Relaxed structures: Im-3m Li(110) on I-43d Cu15Si4(110)

8 cells of Li(110) on 1 of Cu15Si4(110), with [1-1-2] along [1-1-1]; the film is strained by −2.4% and −2.4% in the plane and +1.6% along its normal. The learned potential PET-MAD placed the film on the substrate, for up to three pairs of terminations. DFT then relaxed up to 6 Å on each side of the interface, with the rest of the substrate held and the rest of the film rigid, and the same atoms of each slab alone.

The interface (Cu60Li40Si16), relaxed in r2SCAN+rVV10:
116
Lattice="8.3064 0 0 -2.7688 7.8314 0 0 0 38.4" pbc="T T F"
Cu 5.625 3.767 7.244
Cu 3.736 5.612 7.395
Cu 7.495 2.085 7.569
Cu 1.815 7.349 7.691
Cu 1.084 0.496 7.835
Cu -0.474 4.416 8.051
Cu 3.458 3.32 8.235
Cu 5.95 6.002 8.321
Si 5.299 1.698 8.429
Cu 4.199 7.748 8.561
Cu 1.772 5.087 8.799
Si 1.13 2.696 8.877
Si -0.173 6.614 8.943
Cu 3.103 1.137 9.255
Cu 5.617 3.855 9.69
Si 3.919 5.54 9.749
Cu 7.265 2.027 10.03
Cu 2.078 7.365 10.03
Cu 0.928 0.45 10.187
Cu 0.029 4.519 10.444
Cu 2.798 3.382 10.577
Cu 6.217 5.903 10.828
Cu 4.987 1.856 10.913
Cu 4.245 7.452 11.108
Cu 0.067 6.872 11.375
Cu 0.705 2.487 11.626
Cu 2.251 5.554 11.629
Si 6.679 3.577 11.904
Cu 4.489 4.579 11.978
Cu 2.837 1.383 12.125
Si 0.735 0 12.463
Si 4.888 0 12.463
Cu 7 1.381 12.803
Cu 0.353 4.597 12.961
Si 2.524 3.569 13.063
Cu 4.845 2.447 13.31
Cu -1.878 5.584 13.301
Cu 4.231 6.846 13.488
Cu 0.078 7.436 13.829
Cu 0.891 1.85 13.989
Cu 2.077 5.873 14.158
Cu 6.985 3.414 14.327
Cu 4.216 4.51 14.487
Cu 5.036 0.399 14.837
Cu 3.123 2.066 15.006
Cu -2.069 7.335 15.009
Si -0.242 5.543 15.247
Cu 1.397 3.832 15.301
Cu 7.271 1.169 15.507
Si 3.918 6.552 15.839
Si 5.294 2.645 15.898
Cu 5.912 5.079 16.148
Si 1.132 1.615 16.433
Cu 0.062 7.746 16.368
Cu -0.757 3.347 16.743
Cu 1.771 6.003 16.675
Cu 3.712 4.334 16.888
Cu 5.61 0.58 17.237
Cu 5.59 7.316 17.358
Cu 3.433 1.984 17.507
Cu -0.479 5.703 17.628
Cu 1.461 3.607 17.724
Cu 5.599 2.826 18.381
Cu -0.476 1.655 18.514
Cu 3.46 6.33 18.456
Cu 1.769 0.639 18.718
Si 1.153 7.466 18.699
Cu 5.569 5.203 18.939
Si 3.459 3.937 19.237
Si -0.665 3.928 19.271
Cu 1.444 5.279 19.52
Cu 5.878 0.587 19.792
Si 5.356 7.447 19.758
Cu -0.768 6.316 19.942
Cu 3.724 1.707 20.004
Cu 1.387 2.796 19.974
Li 5.552 3.402 20.84
Li 3.536 6.042 21.024
Li 7.612 1.782 21.177
Li 1.171 7.25 21.325
Li 1.683 0.679 21.377
Li 0.246 4.497 21.683
Li 2.942 3.414 21.792
Li 6.068 5.935 21.842
Li 4.943 1.56 22.937
Li 4.937 7.779 23.789
Li -0.92 2.954 23.933
Li 2.224 6.599 23.944
Li 2.265 1.09 24.02
Li 4.713 4.554 23.974
Li -0.609 6.005 24.055
Li 1.771 3.836 24.153
Li 6.197 0.919 26.353
Li 0.66 1.898 26.353
Li 3.428 2.877 26.353
Li 6.197 3.856 26.353
Li 0.66 4.835 26.353
Li 3.428 5.814 26.353
Li -2.109 6.793 26.353
Li 0.66 7.772 26.353
Li 2.042 0.919 28.793
Li 4.811 1.898 28.793
Li -0.727 2.877 28.793
Li 2.042 3.856 28.793
Li 4.811 4.835 28.793
Li -0.727 5.814 28.793
Li 2.042 6.793 28.793
Li 4.811 7.772 28.793
Li 6.194 0.927 31.179
Li 0.656 1.907 31.179
Li 3.425 2.885 31.179
Li 6.194 3.864 31.179
Li 0.656 4.843 31.179
Li 3.425 5.822 31.179
Li -2.113 6.801 31.179
Li 0.656 7.78 31.179

The strained slab of Im-3m Li(110) alone (Li40), relaxed in r2SCAN+rVV10:
40
Lattice="8.3064 0 0 -2.7688 7.8314 0 0 0 23.04" pbc="T T F"
Li 6.202 0.912 6.697
Li 0.665 1.891 6.697
Li 3.434 2.87 6.697
Li 6.202 3.849 6.697
Li 0.665 4.828 6.697
Li 3.434 5.807 6.697
Li -2.104 6.786 6.697
Li 0.665 7.764 6.697
Li 2.053 0.906 9.082
Li 4.821 1.885 9.082
Li -0.716 2.864 9.082
Li 2.053 3.843 9.082
Li 4.821 4.822 9.082
Li -0.716 5.801 9.082
Li 2.053 6.779 9.082
Li 4.821 7.758 9.082
Li 6.206 0.903 11.517
Li 0.669 1.882 11.517
Li 3.437 2.861 11.517
Li 6.206 3.84 11.517
Li 0.669 4.819 11.517
Li 3.438 5.798 11.517
Li -2.1 6.777 11.517
Li 0.669 7.755 11.517
Li 2.051 0.903 13.957
Li 4.82 1.882 13.957
Li -0.718 2.861 13.957
Li 2.051 3.84 13.957
Li 4.82 4.819 13.957
Li -0.717 5.798 13.957
Li 2.051 6.776 13.957
Li 4.82 7.755 13.957
Li 6.203 0.911 16.343
Li 0.665 1.89 16.343
Li 3.434 2.869 16.343
Li 6.203 3.848 16.343
Li 0.665 4.827 16.343
Li 3.434 5.806 16.343
Li -2.104 6.785 16.343
Li 0.665 7.764 16.343

The interface (Cu60Li40Si16), relaxed in r2SCAN+rVV10:
116
Lattice="8.3064 0 0 -2.7688 7.8314 0 0 0 38.4" pbc="T T F"
Cu 3.493 3.337 7.287
Cu -0.664 4.23 7.268
Si 5.233 1.701 7.45
Cu 5.859 6.022 7.384
Cu 4.12 7.811 7.543
Cu 1.671 4.991 7.738
Si -0.237 6.532 7.943
Si 1.158 2.661 7.954
Cu 3.032 1.139 8.298
Si 3.819 5.537 8.473
Cu 5.515 3.85 8.589
Cu 1.989 7.308 8.609
Cu 0.788 0.359 8.749
Cu 7.27 2.136 8.683
Cu 0.059 4.537 9.519
Cu 2.814 3.38 9.602
Cu -2.07 5.919 9.799
Cu 5.08 1.767 9.869
Cu 4.155 7.436 9.983
Cu 0.083 6.935 10.291
Cu 0.667 2.36 10.462
Cu 2.245 5.622 10.476
Si 6.64 3.557 10.799
Cu 4.476 4.653 10.876
Cu 2.846 1.408 11.099
Si 0.73 0.012 11.318
Si 2.106 7.818 11.387
Cu 6.998 1.373 11.72
Cu 0.366 4.573 11.919
Si 2.524 3.59 11.987
Cu 4.854 2.463 12.208
Cu -1.873 5.589 12.244
Cu 4.231 6.846 12.379
Cu 0.078 7.436 12.72
Cu 0.891 1.85 12.88
Cu 2.077 5.873 13.049
Cu 6.985 3.414 13.218
Cu 4.216 4.51 13.379
Cu 5.044 0.397 13.719
Cu 3.122 2.049 13.906
Cu -2.077 7.342 13.897
Si -0.245 5.527 14.145
Cu 1.447 3.823 14.247
Cu 7.275 1.186 14.404
Si 5.302 2.647 14.723
Si 3.906 6.557 14.738
Cu 5.891 5.089 15.072
Cu 0.066 7.732 15.246
Si 1.145 1.609 15.3
Cu -0.657 3.449 15.584
Cu 1.715 5.936 15.593
Cu 3.674 4.321 15.794
Cu 5.611 0.613 16.103
Cu 5.606 7.285 16.292
Cu 3.513 1.968 16.415
Cu -0.538 5.757 16.618
Cu 1.488 3.458 16.751
Cu 5.661 2.999 17.041
Cu -0.512 1.662 17.231
Cu 3.471 6.383 17.216
Cu 1.764 0.677 17.52
Si 1.175 7.493 17.538
Cu 5.563 5.277 17.974
Si 3.543 3.959 18.193
Si -0.654 3.947 18.268
Cu 1.45 5.278 18.361
Cu 5.897 0.698 18.669
Si 5.342 7.547 18.768
Cu 3.668 1.668 18.922
Cu -0.755 6.334 18.983
Cu 1.59 2.917 19.12
Cu 5.585 3.159 19.462
Cu 3.489 6.099 19.597
Cu -0.525 2.02 19.692
Cu 1.649 0.651 19.994
Cu 1.333 7.208 19.975
Li 0.441 4.631 20.642
Li 5.723 5.622 20.711
Li 3.345 3.882 20.842
Li 6.846 0.249 21.139
Li 4.18 1.462 21.374
Li 1.085 2.088 21.84
Li 6.658 3.105 21.775
Li -0.464 6.98 21.811
Li 2.381 6.186 22.44
Li 5.252 7.022 23.749
Li 5.133 4.087 23.803
Li 2.39 3.479 23.947
Li -0.284 5.104 23.913
Li 5.226 1.036 23.979
Li 2.432 0.55 24.088
Li -0.391 2.125 24.148
Li 6.555 0.242 26.331
Li 1.017 1.221 26.331
Li 3.786 2.2 26.331
Li 6.555 3.178 26.331
Li 1.017 4.157 26.331
Li 3.786 5.136 26.331
Li -1.751 6.115 26.331
Li 1.017 7.094 26.331
Li 2.4 0.241 28.771
Li 5.169 1.22 28.771
Li -0.369 2.199 28.771
Li 2.4 3.178 28.771
Li 5.169 4.157 28.771
Li -0.369 5.136 28.771
Li 2.4 6.115 28.771
Li 5.169 7.094 28.771
Li 6.551 0.25 31.157
Li 1.014 1.229 31.157
Li 3.783 2.208 31.157
Li 6.551 3.187 31.157
Li 1.014 4.165 31.157
Li 3.783 5.144 31.157
Li -1.755 6.123 31.157
Li 1.014 7.102 31.157

The interface (Cu60Li40Si16), relaxed in r2SCAN+rVV10:
116
Lattice="8.3064 0 0 -2.7688 7.8314 0 0 0 38.4" pbc="T T F"
Cu 3.603 5.786 7.246
Cu 7.437 2.219 7.625
Cu 1.699 7.409 7.58
Cu 0.985 0.566 7.723
Cu -0.378 4.572 7.85
Cu 5.916 6.05 8.102
Cu 3.622 3.475 8.197
Si 5.267 1.695 8.314
Cu 4.169 7.779 8.433
Si 1.172 2.807 8.635
Cu 1.803 5.218 8.752
Si -0.24 6.702 8.82
Cu 3.031 1.25 9.025
Cu 5.9 3.842 9.175
Si 4.037 5.47 9.556
Cu 2.064 7.584 9.935
Cu 7.193 1.888 10.021
Cu 0.965 0.441 10.092
Cu 0.042 4.465 10.264
Cu 2.655 3.437 10.447
Cu -2.055 5.83 10.628
Cu 4.857 2.124 10.716
Cu 4.281 7.357 10.957
Cu 0.071 6.832 11.236
Cu 2.288 5.644 11.445
Cu 0.669 2.473 11.502
Si 6.67 3.586 11.722
Cu 4.48 4.573 11.796
Cu 2.825 1.376 11.935
Si 4.891 0.063 12.315
Si -2.031 7.826 12.358
Cu 7 1.381 12.636
Cu 0.353 4.597 12.793
Si 2.524 3.569 12.895
Cu 4.845 2.447 13.143
Cu -1.878 5.584 13.133
Cu 4.231 6.846 13.32
Cu 0.078 7.436 13.661
Cu 0.891 1.85 13.822
Cu 2.077 5.873 13.99
Cu 6.985 3.414 14.159
Cu 4.216 4.51 14.32
Cu 5.044 0.397 14.66
Cu 3.124 2.045 14.845
Cu -2.061 7.329 14.858
Cu 1.436 3.833 15.14
Si -0.225 5.539 15.096
Cu 7.281 1.17 15.345
Si 5.297 2.642 15.674
Si 3.916 6.555 15.679
Cu 5.921 5.084 15.989
Cu 0.077 7.738 16.218
Si 1.15 1.618 16.27
Cu -0.694 3.379 16.533
Cu 1.77 5.979 16.538
Cu 3.724 4.351 16.745
Cu 5.605 0.569 17.048
Cu 5.592 7.343 17.202
Cu 3.454 1.992 17.35
Cu -0.486 5.703 17.504
Cu 1.483 3.59 17.58
Cu 5.644 2.9 18.014
Cu -0.434 1.72 18.328
Cu 3.454 6.366 18.319
Cu 1.786 0.667 18.565
Si 1.189 7.478 18.562
Cu 5.571 5.261 18.768
Si 3.485 3.964 19.098
Si -0.703 3.951 19.2
Cu 1.435 5.272 19.373
Cu 5.921 0.699 19.582
Si 5.37 7.51 19.605
Cu 1.43 2.81 19.848
Cu -0.757 6.38 19.803
Cu 3.707 1.685 19.85
Cu 5.523 3.301 20.38
Li 3.553 6.14 20.858
Li -0.677 1.951 21.012
Li 1.165 7.136 21.242
Li 1.661 0.666 21.337
Li 0.335 4.44 21.545
Li 3.104 3.487 21.641
Li 6.073 5.476 21.553
Li 5.206 1.485 22.017
Li 1.794 2.204 23.887
Li -1.041 3.955 23.917
Li 1.739 5.215 23.916
Li 4.368 6.207 23.881
Li -0.994 6.915 23.895
Li 7.368 1.127 23.956
Li 4.617 3.372 23.974
Li 4.404 0.252 24.192
Li 0.359 0.245 26.351
Li 3.128 1.224 26.351
Li 5.897 2.203 26.351
Li 0.359 3.181 26.351
Li 3.128 4.16 26.351
Li 5.897 5.139 26.351
Li 0.359 6.118 26.351
Li 3.128 7.097 26.351
Li 4.511 0.244 28.791
Li 7.28 1.223 28.791
Li 1.742 2.202 28.791
Li 4.511 3.181 28.791
Li -1.027 4.16 28.791
Li 1.742 5.139 28.791
Li 4.511 6.118 28.791
Li -1.027 7.097 28.791
Li 0.356 0.253 31.177
Li 3.124 1.232 31.177
Li 5.893 2.211 31.177
Li 0.356 3.189 31.177
Li 3.125 4.168 31.177
Li 5.893 5.147 31.177
Li 0.356 6.126 31.177
Li 3.124 7.105 31.177
